Relaxed surfaces of Y17N21Zr2 (P4mm)

Miller indices refer to the conventional cell with roughly a = 3.4 Å, c = 50.1 Å. A slab's termination, or an adsorbate's site, needn't be the most stable one. Unless it was free, the lattice is the bulk crystal's, which may come from another functional.

A (001) slab (21 N, 17 Y and 2 Zr atoms), relaxed in r2SCAN with the first 32 atoms held:
40
Lattice="3.4215 0 0 0 3.4215 0 0 0 62.9062" pbc="T T F"
Y 0 0 13.744
N 1.711 1.711 13.913
N 0 0 16.14
Zr 1.711 1.711 16.129
N 1.711 1.711 18.362
Y 0 0 18.515
N 0 0 20.909
Y 1.711 1.711 20.998
Y 0 0 23.444
N 1.711 1.711 23.377
N 0 0 25.854
Y 1.711 1.711 25.896
Y 0 0 28.348
N 1.711 1.711 28.323
N 0 0 30.792
Y 1.711 1.711 30.802
Y 0 0 33.255
N 1.711 1.711 33.259
N 0 0 35.727
Y 1.711 1.711 35.709
Y 0 0 38.161
N 1.711 1.711 38.196
Y 1.711 1.711 40.612
N 0 0 40.671
Y 0 0 43.056
N 1.711 1.711 43.139
Y 1.711 1.711 45.534
N 0 0 45.683
Zr 0 0 47.916
N 1.711 1.711 47.917
N 0 0 50.126
Y 1.711 1.711 50.307
N 1.711 1.711 7.634
N 1.711 1.711 8.738
Y 1.711 1.711 11.287
N 0 0 11.422
Y 0 0 52.744
N 1.711 1.711 52.737
N 0 0 55.078
Y 1.711 1.711 55.124

A (110) slab (105 N, 85 Y and 10 Zr atoms), relaxed in r2SCAN:
200
Lattice="4.8388 0 0 0 50.1121 0 0 0 24.9775" pbc="T T F"
Y 2.419 -0.003 7.64
Y 0 2.435 7.64
Y 2.419 4.87 7.64
Y 0 7.31 7.644
Y 2.419 40.361 7.646
Y 0 42.802 7.641
Y 2.419 45.236 7.641
Y 0 47.673 7.64
N 0 0.002 7.678
N 2.419 2.457 7.676
N 0 4.909 7.673
N 2.419 7.379 7.671
Y 2.419 9.734 7.656
N 0 9.829 7.686
Y 0 12.23 7.698
N 2.419 12.395 7.726
N 2.419 16.732 7.75
Y 0 16.933 7.724
N 0 19.349 7.738
Y 2.419 19.431 7.708
N 0 24.538 7.712
N 0 25.657 7.728
Y 2.419 30.736 7.747
N 0 35.245 7.737
Y 2.419 35.429 7.706
N 2.419 37.831 7.688
Y 0 37.938 7.658
N 0 40.282 7.671
N 2.419 42.755 7.673
N 0 45.208 7.676
N 2.419 47.664 7.677
N 2.419 21.637 7.817
Y 0 21.8 7.793
Y 0 28.305 7.813
N 2.419 28.482 7.843
N 0 30.877 7.778
N 0 14.579 7.939
Zr 2.419 14.577 7.986
Zr 0 33.079 7.997
N 2.419 33.098 7.952
Y 0 -0.001 10.034
N 2.419 0 10.008
N 0 2.444 10.007
Y 2.419 2.438 10.034
Y 0 4.877 10.035
N 2.419 4.888 10.005
N 0 7.333 10.004
Y 2.419 7.309 10.038
Y 0 9.74 10.044
N 2.419 9.773 10.01
N 0 21.764 10.045
N 0 37.891 10.011
Y 2.419 37.932 10.045
N 2.419 40.335 10.005
Y 0 40.363 10.039
N 0 42.78 10.004
Y 2.419 42.793 10.036
Y 0 45.231 10.035
N 2.419 45.225 10.007
N 0 47.668 10.008
Y 2.419 47.67 10.035
Y 2.419 12.149 10.107
N 0 12.282 10.06
N 2.419 14.57 10.115
N 0 16.851 10.073
Y 2.419 17.01 10.122
Y 0 19.444 10.1
N 2.419 19.355 10.07
Y 2.419 21.961 10.083
Y 2.419 28.125 10.094
N 0 28.335 10.057
N 2.419 30.841 10.11
N 0 33.091 10.12
N 2.419 35.384 10.068
Y 0 35.52 10.109
Zr 0 14.564 10.159
N 2.419 24.499 10.161
N 2.419 25.623 10.162
Y 0 30.653 10.156
Zr 2.419 33.085 10.169
N 0 0 12.489
Y 2.419 -0.002 12.489
Y 0 2.438 12.489
N 2.419 2.444 12.489
N 0 4.885 12.489
Y 2.419 4.875 12.489
Y 0 7.309 12.489
N 2.419 7.33 12.489
Y 2.419 9.719 12.489
N 0 9.763 12.489
Y 0 12.169 12.489
N 2.419 12.28 12.489
N 0 14.577 12.489
Zr 2.419 14.565 12.489
N 2.419 16.808 12.489
Y 0 16.976 12.489
N 0 19.381 12.489
Y 2.419 19.499 12.489
N 2.419 21.762 12.489
Y 0 21.982 12.489
N 0 24.486 12.489
N 0 25.617 12.489
Y 0 28.068 12.489
N 2.419 28.342 12.489
Y 2.419 30.65 12.489
N 0 30.844 12.489
Zr 0 33.101 12.489
N 2.419 33.099 12.489
N 0 35.367 12.489
Y 2.419 35.501 12.489
N 2.419 37.901 12.489
Y 0 37.956 12.489
N 0 40.335 12.489
Y 2.419 40.362 12.489
Y 0 42.796 12.489
N 2.419 42.784 12.489
N 0 45.225 12.489
Y 2.419 45.231 12.489
Y 0 47.67 12.489
N 2.419 47.669 12.489
Zr 0 14.564 14.819
N 2.419 24.499 14.817
N 2.419 25.623 14.815
Y 0 30.653 14.822
Zr 2.419 33.085 14.809
Y 0 -0.001 14.943
Y 2.419 2.438 14.943
Y 0 4.877 14.943
Y 2.419 7.309 14.939
Y 0 9.74 14.934
Y 2.419 12.149 14.87
N 0 12.282 14.918
N 2.419 14.57 14.862
N 0 16.851 14.905
Y 2.419 17.01 14.855
Y 0 19.444 14.878
N 2.419 19.355 14.908
N 0 21.764 14.932
Y 2.419 21.961 14.895
Y 2.419 28.125 14.883
N 0 28.335 14.921
N 2.419 30.841 14.868
N 0 33.091 14.858
N 2.419 35.384 14.91
Y 0 35.52 14.869
Y 2.419 37.932 14.933
Y 0 40.363 14.938
Y 2.419 42.793 14.942
Y 0 45.231 14.942
Y 2.419 47.67 14.943
N 2.419 0 14.969
N 0 2.444 14.97
N 2.419 4.888 14.973
N 0 7.333 14.973
N 2.419 9.773 14.967
N 0 37.891 14.967
N 2.419 40.335 14.973
N 0 42.78 14.973
N 2.419 45.225 14.971
N 0 47.668 14.969
N 0 14.579 17.038
Zr 2.419 14.577 16.991
Zr 0 33.079 16.981
N 2.419 33.098 17.026
N 2.419 28.482 17.135
N 2.419 16.732 17.228
N 0 19.349 17.24
N 2.419 21.637 17.161
Y 0 21.8 17.185
N 0 25.657 17.249
Y 0 28.305 17.164
Y 2.419 30.736 17.23
N 0 30.877 17.199
N 0 35.245 17.24
N 0 0.002 17.3
Y 2.419 -0.003 17.338
Y 0 2.435 17.337
N 2.419 2.457 17.301
N 0 4.909 17.304
Y 2.419 4.87 17.338
Y 0 7.31 17.333
N 2.419 7.379 17.306
Y 2.419 9.734 17.321
N 0 9.829 17.292
Y 0 12.23 17.28
N 2.419 12.395 17.252
Y 0 16.933 17.253
Y 2.419 19.431 17.27
N 0 24.538 17.266
Y 2.419 35.429 17.271
N 2.419 37.831 17.289
Y 0 37.938 17.32
N 0 40.282 17.306
Y 2.419 40.361 17.332
Y 0 42.802 17.337
N 2.419 42.755 17.305
N 0 45.208 17.301
Y 2.419 45.236 17.337
Y 0 47.673 17.338
N 2.419 47.664 17.3

A (001) slab (21 N, 17 Y and 2 Zr atoms), relaxed in r2SCAN with the first 32 atoms held:
40
Lattice="3.4215 0 0 0 3.4215 0 0 0 62.9366" pbc="T T F"
N 0 0 12.543
Zr 1.711 1.711 12.532
N 1.711 1.711 14.765
Y 0 0 14.918
N 0 0 17.312
Y 1.711 1.711 17.401
Y 0 0 19.847
N 1.711 1.711 19.78
N 0 0 22.256
Y 1.711 1.711 22.299
N 1.711 1.711 24.726
Y 0 0 24.751
N 0 0 27.195
Y 1.711 1.711 27.205
Y 0 0 29.658
N 1.711 1.711 29.662
N 0 0 32.13
Y 1.711 1.711 32.112
Y 0 0 34.564
N 1.711 1.711 34.599
Y 1.711 1.711 37.015
N 0 0 37.074
Y 0 0 39.459
N 1.711 1.711 39.542
Y 1.711 1.711 41.937
N 0 0 42.086
Zr 0 0 44.319
N 1.711 1.711 44.32
N 0 0 46.529
Y 1.711 1.711 46.71
N 1.711 1.711 49.091
Y 0 0 49.203
N 0 0 7.812
Y 1.711 1.711 7.784
Y 0 0 10.177
N 1.711 1.711 10.228
N 0 0 51.498
Y 1.711 1.711 51.625
N 1.711 1.711 54.217
N 1.711 1.711 55.32

A (111) slab (105 N, 85 Y and 10 Zr atoms), relaxed in r2SCAN with the first 74 atoms held:
200
Lattice="4.8388 0 0 2.4194 50.1704 0 0 0 27.262" pbc="T T F"
N 2.419 2.119 11.421
Y 4.839 2.1 11.42
Y 2.419 4.549 11.538
N 4.839 4.585 11.54
Y 4.839 6.998 11.656
N 2.419 7.057 11.659
Y 2.419 9.439 11.774
N 4.839 9.522 11.778
Y 4.839 11.914 11.893
N 2.419 12.063 11.901
Zr 2.419 14.293 12.008
N 4.839 14.294 12.008
N 2.419 16.501 12.115
Y 4.839 16.682 12.124
N 4.839 19.06 12.238
Y 2.419 19.172 12.244
N 2.419 21.447 12.354
Y 4.839 21.625 12.362
N 4.839 24.128 12.483
N 4.839 25.248 12.537
Y 4.839 27.721 12.657
N 2.419 27.912 12.666
Y 2.419 30.215 12.777
N 4.839 30.384 12.785
N 2.419 32.608 12.893
Zr 4.839 32.597 12.892
N 4.839 34.827 13
Y 2.419 34.981 13.007
N 2.419 37.372 13.123
Y 4.839 37.461 13.127
N 4.839 39.837 13.242
Y 2.419 39.904 13.245
N 2.419 42.31 13.361
Y 4.839 42.353 13.363
Y 2.419 44.802 13.481
N 4.839 44.777 13.48
N 2.419 47.243 13.599
Y 4.839 47.253 13.6
Y 2.419 49.704 13.718
N 4.839 49.707 13.718
Y 2.419 1.983 13.836
N 4.839 2.002 13.837
Y 4.839 4.433 13.954
N 2.419 4.468 13.956
Y 2.419 6.881 14.073
N 4.839 6.94 14.076
Y 4.839 9.322 14.191
N 2.419 9.405 14.195
Y 2.419 11.798 14.31
N 4.839 11.946 14.317
N 2.419 14.177 14.425
Zr 4.839 14.177 14.425
N 4.839 16.385 14.531
Y 2.419 16.565 14.54
N 2.419 18.943 14.655
Y 4.839 19.055 14.66
N 4.839 21.33 14.77
Y 2.419 21.508 14.779
N 2.419 24.011 14.9
N 2.419 25.132 14.954
Y 2.419 27.604 15.073
N 4.839 27.795 15.082
Y 4.839 30.099 15.194
N 2.419 30.267 15.202
Zr 2.419 32.48 15.309
N 4.839 32.491 15.309
N 2.419 34.711 15.416
Y 4.839 34.864 15.424
Y 2.419 37.344 15.543
N 4.839 37.255 15.539
N 2.419 39.72 15.658
Y 4.839 39.787 15.661
Y 2.419 42.236 15.78
N 4.839 42.194 15.778
N 4.839 24.477 7.682
N 4.839 25.579 7.774
Y 4.839 28.161 7.972
N 2.419 28.291 8.012
Y 2.419 30.541 8.028
N 4.839 30.666 8.07
Y 2.419 35.209 8.23
N 2.419 32.876 8.346
N 4.839 35.03 8.258
N 2.419 37.613 8.335
Y 4.839 37.717 8.309
Zr 4.839 32.856 8.401
Y 2.419 40.145 8.416
N 4.839 40.066 8.438
Y 4.839 42.595 8.529
N 2.419 42.551 8.558
Y 2.419 45.041 8.649
N 4.839 45.02 8.682
N 2.419 47.489 8.805
Y 4.839 47.49 8.771
Y 2.419 49.943 8.898
N 4.839 49.961 8.934
Y 2.419 2.221 9.032
N 4.839 2.256 9.068
N 2.419 4.713 9.189
Y 4.839 4.666 9.155
Y 2.419 7.118 9.276
N 4.839 7.189 9.305
Y 4.839 9.549 9.401
N 2.419 9.641 9.426
Y 2.419 12.044 9.51
N 4.839 12.204 9.544
Y 2.419 16.757 9.738
N 2.419 14.389 9.806
N 4.839 16.552 9.758
Zr 4.839 14.388 9.863
N 2.419 19.143 9.894
Y 4.839 19.242 9.865
N 4.839 21.425 10.09
Y 2.419 21.623 10.066
N 2.419 24.177 10.098
N 2.419 25.301 10.167
N 4.839 28.029 10.215
Y 2.419 27.815 10.253
Y 4.839 30.33 10.436
N 2.419 30.508 10.401
N 4.839 32.745 10.534
Zr 2.419 32.734 10.558
N 2.419 35.034 10.588
Y 4.839 35.165 10.637
N 4.839 37.543 10.651
Y 2.419 37.583 10.692
N 2.419 39.998 10.765
Y 4.839 40.024 10.804
Y 2.419 42.466 10.916
N 4.839 42.456 10.88
N 2.419 44.914 11.008
Y 4.839 44.917 11.035
N 4.839 47.372 11.129
Y 2.419 47.368 11.155
N 2.419 49.829 11.254
Y 4.839 49.82 11.283
N 2.419 44.665 15.945
Y 4.839 44.683 15.915
Y 2.419 47.133 16.044
N 4.839 47.123 16.07
N 2.419 49.583 16.191
Y 4.839 49.586 16.166
N 2.419 1.87 16.318
Y 4.839 1.868 16.287
Y 2.419 4.319 16.404
N 4.839 4.327 16.438
Y 4.839 6.765 16.516
N 2.419 6.786 16.554
Y 2.419 9.208 16.628
N 4.839 9.239 16.668
Y 4.839 11.625 16.683
N 2.419 11.751 16.738
Zr 2.419 14.036 16.761
N 4.839 14.041 16.784
Y 4.839 16.455 16.905
N 2.419 16.315 16.955
Y 2.419 18.868 17.033
N 4.839 18.802 17.075
N 2.419 21.179 17.249
Y 4.839 21.374 17.2
N 4.839 23.961 17.159
N 4.839 25.085 17.196
Y 4.839 27.605 17.342
N 2.419 27.808 17.343
N 2.419 32.412 17.507
Zr 4.839 32.391 17.453
Y 2.419 30.036 17.59
N 4.839 30.192 17.554
N 4.839 34.562 17.768
Y 2.419 34.735 17.807
N 2.419 37.136 17.889
Y 4.839 37.236 17.915
N 4.839 39.585 18.012
Y 2.419 39.665 18.041
N 2.419 42.058 18.132
Y 4.839 42.116 18.166
N 4.839 44.52 18.264
Y 2.419 44.562 18.301
N 2.419 46.996 18.393
Y 4.839 47.016 18.429
N 4.839 49.463 18.516
N 4.839 1.764 18.639
Y 2.419 49.466 18.551
Y 2.419 1.747 18.672
N 2.419 4.233 18.761
Y 4.839 4.194 18.79
Y 2.419 6.644 18.903
N 4.839 6.715 18.881
Zr 4.839 13.928 18.921
Y 4.839 9.074 19.01
N 2.419 9.173 18.986
N 2.419 13.933 18.982
Y 2.419 11.576 19.093
N 4.839 11.744 19.069
N 4.839 16.088 19.266
Y 2.419 16.246 19.303
N 2.419 18.68 19.41
Y 4.839 18.708 19.43
N 4.839 20.934 19.463
Y 2.419 20.998 19.498

A (112) slab (105 N, 85 Y and 10 Zr atoms), relaxed in r2SCAN with the first 96 atoms held:
200
Lattice="4.8388 0 0 0 50.3451 0 0 0 29.5083" pbc="T T F"
N 0 18.645 11.979
Y 2.419 18.757 11.989
Y 0 44.531 12.048
N 2.419 44.506 12.045
N 2.419 21.023 12.208
Y 0 21.201 12.226
N 0 46.963 12.282
Y 2.419 46.973 12.283
N 0 23.695 12.466
Y 0 49.415 12.519
N 2.419 49.419 12.52
N 0 24.812 12.574
N 0 1.53 12.757
Y 2.419 1.512 12.755
Y 0 27.276 12.812
N 2.419 27.466 12.83
Y 0 3.952 12.991
N 2.419 3.988 12.994
Y 2.419 29.762 13.052
N 0 29.93 13.068
Y 2.419 6.392 13.226
N 0 6.451 13.232
Zr 0 32.135 13.281
N 2.419 32.146 13.282
Y 0 8.825 13.461
N 2.419 8.907 13.469
N 0 34.358 13.496
Y 2.419 34.51 13.511
Y 2.419 11.292 13.699
N 0 11.44 13.714
N 2.419 36.893 13.741
Y 0 36.982 13.749
Zr 0 13.663 13.928
N 2.419 13.663 13.928
N 0 39.35 13.978
Y 2.419 39.417 13.984
N 0 15.863 14.141
Y 2.419 16.042 14.158
N 2.419 41.815 14.216
Y 0 41.857 14.22
N 2.419 18.412 14.387
Y 0 18.524 14.398
N 0 44.273 14.453
Y 2.419 44.298 14.456
N 0 20.791 14.617
Y 2.419 20.969 14.634
Y 0 46.74 14.692
N 2.419 46.73 14.691
N 2.419 23.463 14.875
N 0 49.186 14.928
Y 2.419 49.182 14.927
N 2.419 24.579 14.982
Y 0 1.279 15.163
N 2.419 1.298 15.165
Y 2.419 27.043 15.22
N 0 27.234 15.239
Y 2.419 3.72 15.399
N 0 3.755 15.402
Y 0 29.529 15.46
N 2.419 29.697 15.477
Y 0 6.16 15.634
N 2.419 6.219 15.64
N 0 31.914 15.691
Zr 2.419 31.902 15.689
Y 2.419 8.593 15.869
N 0 8.675 15.877
N 2.419 34.125 15.904
Y 0 34.278 15.919
Y 0 11.059 16.108
N 2.419 11.207 16.122
N 0 36.661 16.149
Y 2.419 36.749 16.157
N 0 13.431 16.336
Zr 2.419 13.43 16.336
N 2.419 39.117 16.386
Y 0 39.184 16.393
N 2.419 15.63 16.549
Y 0 15.81 16.566
N 0 41.582 16.624
Y 2.419 41.625 16.628
N 0 18.18 16.795
Y 2.419 18.292 16.806
N 2.419 44.04 16.861
Y 0 44.066 16.864
N 2.419 20.558 17.025
Y 0 20.736 17.042
N 0 46.497 17.099
Y 2.419 46.507 17.1
N 0 23.23 17.283
Y 0 48.95 17.336
N 2.419 48.954 17.336
N 0 24.347 17.391
Y 2.419 1.046 17.571
N 0 1.065 17.573
Y 0 26.811 17.628
N 2.419 27.001 17.647
N 0 24.314 7.674
N 0 25.415 7.749
Y 0 27.984 8.138
N 2.419 28.086 8.187
Y 2.419 30.339 8.312
N 0 30.451 8.36
Zr 0 32.624 8.808
N 2.419 32.643 8.755
N 0 34.803 8.768
Y 2.419 34.978 8.751
N 2.419 37.373 8.971
Y 0 37.473 8.95
N 0 39.818 9.195
Y 2.419 39.892 9.176
Y 0 42.334 9.417
N 2.419 42.297 9.442
N 0 44.752 9.698
Y 2.419 44.763 9.669
Y 0 47.201 9.907
N 2.419 47.202 9.943
N 2.419 23.915 10.067
Y 2.419 49.643 10.144
N 2.419 25.01 10.228
N 0 49.656 10.18
Y 0 1.741 10.38
N 2.419 1.769 10.416
Y 2.419 27.569 10.41
N 0 27.725 10.367
Y 2.419 4.181 10.617
N 0 4.224 10.652
Y 0 30.009 10.72
N 2.419 30.154 10.685
Y 0 6.626 10.854
N 2.419 6.694 10.887
N 0 32.404 10.931
Zr 2.419 32.393 10.958
Y 2.419 9.05 11.096
N 0 9.139 11.125
N 2.419 34.687 11.098
Y 0 34.81 11.153
Y 0 11.54 11.324
N 0 37.186 11.281
Y 2.419 37.22 11.324
N 2.419 11.698 11.366
N 2.419 39.628 11.514
Y 0 39.653 11.554
N 0 13.87 11.733
Zr 2.419 13.869 11.789
N 2.419 16.037 11.789
Y 0 16.254 11.772
N 0 42.075 11.753
Y 2.419 42.085 11.793
Y 0 3.492 17.827
N 0 29.5 17.844
Zr 0 31.692 17.83
N 2.419 3.5 17.866
Y 2.419 29.303 17.857
N 2.419 31.707 17.881
N 0 5.947 18.106
Y 2.419 5.928 18.067
N 0 33.856 18.247
Y 0 8.364 18.298
N 2.419 8.387 18.34
Y 2.419 34.024 18.294
Y 2.419 10.776 18.469
N 0 10.887 18.53
N 2.419 36.427 18.491
Y 0 36.524 18.522
Zr 0 13.174 18.661
N 2.419 13.18 18.687
N 0 38.871 18.731
Y 2.419 38.948 18.764
Y 2.419 15.569 18.923
N 0 15.459 18.972
N 2.419 41.344 18.967
Y 0 41.394 19.001
Y 0 17.954 19.172
N 2.419 17.95 19.221
N 0 43.801 19.203
Y 2.419 43.835 19.238
N 2.419 46.26 19.439
N 0 20.277 19.511
Y 2.419 20.354 19.464
Y 0 46.278 19.475
N 0 48.716 19.676
Y 2.419 48.72 19.712
N 2.419 0.821 19.92
Y 0 0.813 19.951
Y 2.419 3.245 20.203
N 0 3.276 20.177
Y 0 5.689 20.444
N 2.419 5.756 20.425
Y 2.419 8.111 20.67
N 0 8.204 20.652
Zr 2.419 12.957 20.815
Y 0 10.603 20.873
N 2.419 10.77 20.859
N 0 12.96 20.879
N 2.419 15.111 21.268
Y 0 15.246 21.311
N 0 17.671 21.549
Y 2.419 17.678 21.583
N 2.419 19.911 21.706
Y 0 19.967 21.749

A (111) slab (105 N, 85 Y and 10 Zr atoms), relaxed in r2SCAN with the first 74 atoms held:
200
Lattice="4.8388 0 0 2.4194 50.1704 0 0 0 27.2635" pbc="T T F"
Y 4.839 6.998 11.483
N 2.419 7.057 11.486
Y 2.419 9.439 11.601
N 4.839 9.522 11.604
Y 4.839 11.914 11.72
N 2.419 12.063 11.727
Zr 2.419 14.293 11.835
N 4.839 14.294 11.835
N 2.419 16.501 11.941
Y 4.839 16.682 11.95
N 4.839 19.06 12.065
Y 2.419 19.172 12.07
N 2.419 21.447 12.18
Y 4.839 21.625 12.189
N 4.839 24.128 12.31
N 4.839 25.248 12.364
Y 4.839 27.721 12.483
N 2.419 27.912 12.492
Y 2.419 30.215 12.604
N 4.839 30.384 12.612
N 2.419 32.608 12.719
Zr 4.839 32.597 12.719
N 4.839 34.827 12.826
Y 2.419 34.981 12.834
N 2.419 37.372 12.949
Y 4.839 37.461 12.953
N 4.839 39.837 13.068
Y 2.419 39.904 13.071
N 2.419 42.31 13.188
Y 4.839 42.353 13.19
Y 2.419 44.802 13.308
N 4.839 44.777 13.307
N 2.419 47.243 13.426
Y 4.839 47.253 13.426
Y 2.419 49.704 13.544
N 4.839 49.707 13.545
Y 2.419 1.983 13.663
N 4.839 2.002 13.664
Y 4.839 4.433 13.781
N 2.419 4.468 13.783
Y 2.419 6.881 13.899
N 4.839 6.94 13.902
Y 4.839 9.322 14.017
N 2.419 9.405 14.021
Y 2.419 11.798 14.137
N 4.839 11.946 14.144
N 2.419 14.177 14.251
Zr 4.839 14.177 14.251
N 4.839 16.385 14.358
Y 2.419 16.565 14.367
N 2.419 18.943 14.482
Y 4.839 19.055 14.487
N 4.839 21.33 14.597
Y 2.419 21.508 14.605
N 2.419 24.011 14.726
N 2.419 25.132 14.78
Y 2.419 27.604 14.9
N 4.839 27.795 14.909
Y 4.839 30.099 15.02
N 2.419 30.267 15.028
Zr 2.419 32.48 15.135
N 4.839 32.491 15.136
N 2.419 34.711 15.243
Y 4.839 34.864 15.25
Y 2.419 37.344 15.37
N 4.839 37.255 15.366
N 2.419 39.72 15.485
Y 4.839 39.787 15.488
Y 2.419 42.236 15.606
N 4.839 42.194 15.604
N 2.419 44.66 15.723
Y 4.839 44.686 15.724
Y 2.419 47.136 15.843
N 4.839 47.126 15.842
Y 4.839 28.243 7.783
N 2.419 28.286 7.819
Y 2.419 30.554 7.857
N 4.839 30.632 7.891
N 4.839 35.021 8.082
Y 2.419 35.211 8.058
Y 4.839 37.719 8.136
N 2.419 32.873 8.165
Zr 4.839 32.867 8.229
N 2.419 37.61 8.159
Y 2.419 40.144 8.243
N 4.839 40.064 8.264
N 2.419 42.547 8.383
Y 4.839 42.594 8.354
Y 2.419 45.039 8.471
N 4.839 45.014 8.504
N 2.419 47.485 8.624
Y 4.839 47.489 8.59
Y 2.419 49.939 8.711
N 4.839 49.954 8.747
Y 2.419 2.22 8.834
N 4.839 2.252 8.869
N 2.419 4.726 8.997
Y 4.839 4.67 8.961
Y 2.419 7.121 9.097
N 4.839 7.199 9.128
Y 4.839 9.55 9.227
N 2.419 9.647 9.253
Y 2.419 12.045 9.336
N 4.839 12.209 9.37
N 2.419 14.392 9.632
N 4.839 16.556 9.585
Y 2.419 16.756 9.566
Zr 4.839 14.388 9.689
N 2.419 19.147 9.722
Y 4.839 19.239 9.692
N 4.839 21.428 9.907
Y 2.419 21.613 9.903
N 4.839 28.045 10.013
N 2.419 24.177 10.052
N 2.419 25.3 10.1
Y 2.419 27.841 10.074
N 2.419 30.498 10.223
Y 4.839 30.343 10.275
Zr 2.419 32.74 10.387
N 4.839 32.747 10.359
N 2.419 35.037 10.413
Y 4.839 35.163 10.466
N 4.839 37.544 10.476
Y 2.419 37.58 10.519
N 2.419 39.998 10.591
Y 4.839 40.023 10.631
Y 2.419 42.467 10.741
N 4.839 42.456 10.706
N 2.419 44.914 10.826
Y 4.839 44.918 10.857
N 4.839 47.371 10.945
Y 2.419 47.37 10.975
N 2.419 49.829 11.072
Y 4.839 49.822 11.096
N 2.419 2.119 11.193
Y 4.839 2.104 11.219
Y 2.419 4.555 11.347
N 4.839 4.579 11.316
N 2.419 49.583 16.009
Y 4.839 49.589 15.98
N 2.419 1.87 16.134
Y 4.839 1.869 16.107
Y 2.419 4.321 16.227
N 4.839 4.327 16.256
Y 4.839 6.765 16.341
N 2.419 6.785 16.38
Y 2.419 9.206 16.454
N 4.839 9.238 16.494
Y 4.839 11.623 16.51
N 2.419 11.753 16.563
Zr 2.419 14.039 16.59
N 4.839 14.042 16.611
Y 4.839 16.464 16.737
N 2.419 16.308 16.776
N 4.839 18.801 16.897
Y 2.419 18.88 16.871
Y 4.839 21.396 17.019
N 2.419 21.195 17.052
N 4.839 23.956 17.071
N 4.839 25.082 17.124
Y 4.839 27.593 17.18
N 2.419 27.812 17.162
N 2.419 32.414 17.332
Zr 4.839 32.39 17.28
Y 2.419 30.035 17.417
N 4.839 30.198 17.383
N 4.839 34.567 17.595
Y 2.419 34.735 17.634
N 2.419 37.142 17.716
Y 4.839 37.235 17.742
N 4.839 39.591 17.839
Y 2.419 39.666 17.867
N 2.419 42.069 17.955
Y 4.839 42.119 17.988
N 4.839 44.532 18.072
Y 2.419 44.567 18.108
N 2.419 46.993 18.195
Y 4.839 47.016 18.23
N 4.839 49.456 18.329
Y 2.419 49.463 18.364
Y 2.419 1.745 18.491
N 4.839 1.76 18.458
N 2.419 4.228 18.583
Y 4.839 4.192 18.612
Y 2.419 6.643 18.728
N 4.839 6.711 18.706
Zr 4.839 13.93 18.748
Y 4.839 9.073 18.836
N 2.419 9.17 18.811
N 2.419 13.93 18.804
Y 2.419 11.575 18.92
N 4.839 11.739 18.894
N 4.839 16.074 19.091
Y 2.419 16.258 19.134
N 2.419 18.663 19.229
Y 4.839 18.733 19.261
N 4.839 20.942 19.273
Y 2.419 21.067 19.306
N 2.419 23.712 19.496
N 2.419 24.813 19.562
